Relaxed structures: Cr(110) on LaScO3(100) (orthorhombic perovskite structure)

The metal film is strained to fit the substrate, and the learned potential PET-MAD placed it. DFT then relaxed the substrate's upper half and the film's two nearest planes, with the rest of the film rigid.

The substrate's slab alone (8 La, 24 O and 8 Sc atoms), relaxed in r2SCAN+rVV10:
40
Lattice="0 5.6646 0 -8.0714 0 0 0 0 29.2694" pbc="T T F"
O -7.952 0.891 5.5
O -4.155 0.891 5.501
O -6.054 3.338 6.114
La -2.018 0.109 6.211
Sc -7.97 2.668 6.434
Sc -4.138 2.668 6.433
O -2.018 2.457 6.499
La -6.055 5.635 6.536
O -3.653 4.466 7.526
O -0.382 4.466 7.526
O -7.659 1.718 8.153
O -4.447 1.719 8.154
La -2.019 2.933 8.971
O -6.054 5.099 9.076
Sc -8.049 5.636 9.234
Sc -4.059 5.636 9.233
O -2.018 0.529 9.326
La -6.054 2.774 9.602
O -3.618 3.99 10.446
O -0.418 3.99 10.446
O -7.654 1.158 10.974
O -4.453 1.158 10.974
La -2.019 5.606 11.819
O -6.054 3.361 12.096
Sc -4.013 2.803 12.186
Sc -0.024 2.803 12.186
O -2.019 2.267 12.344
La -6.053 0.102 12.449
O -0.414 4.549 13.267
O -3.626 4.551 13.266
O -7.69 1.632 13.892
O -4.419 1.633 13.892
La -2.018 2.802 14.883
O -6.054 5.29 14.921
Sc -3.935 5.5 14.986
Sc -0.102 5.5 14.986
La -6.054 2.941 15.206
O -2.018 0.505 15.306
O -3.917 3.723 15.918
O -0.119 3.723 15.918

The strained film alone (32 Cr atoms), relaxed in r2SCAN+rVV10:
32
Lattice="0 5.6646 0 -8.0714 0 0 0 0 29.2694" pbc="T T F"
Cr -5.453 1.301 17.873
Cr -1.417 1.301 17.873
Cr -7.471 2.717 17.873
Cr -3.435 2.717 17.873
Cr -5.453 4.133 17.873
Cr -1.417 4.133 17.873
Cr -7.471 5.549 17.873
Cr -3.435 5.549 17.873
Cr -7.471 1.301 19.984
Cr -3.435 1.301 19.984
Cr -5.453 2.717 19.984
Cr -1.418 2.717 19.984
Cr -7.471 4.133 19.984
Cr -3.435 4.133 19.984
Cr -5.453 5.549 19.984
Cr -1.418 5.549 19.984
Cr -5.454 1.301 22.095
Cr -1.418 1.301 22.095
Cr -7.471 2.717 22.095
Cr -3.436 2.717 22.095
Cr -5.454 4.133 22.095
Cr -1.418 4.133 22.095
Cr -7.471 5.549 22.095
Cr -3.436 5.549 22.095
Cr -7.471 1.301 24.177
Cr -3.436 1.301 24.177
Cr -5.454 2.717 24.177
Cr -1.418 2.717 24.177
Cr -7.471 4.133 24.177
Cr -3.436 4.133 24.177
Cr -5.454 5.549 24.177
Cr -1.418 5.549 24.177
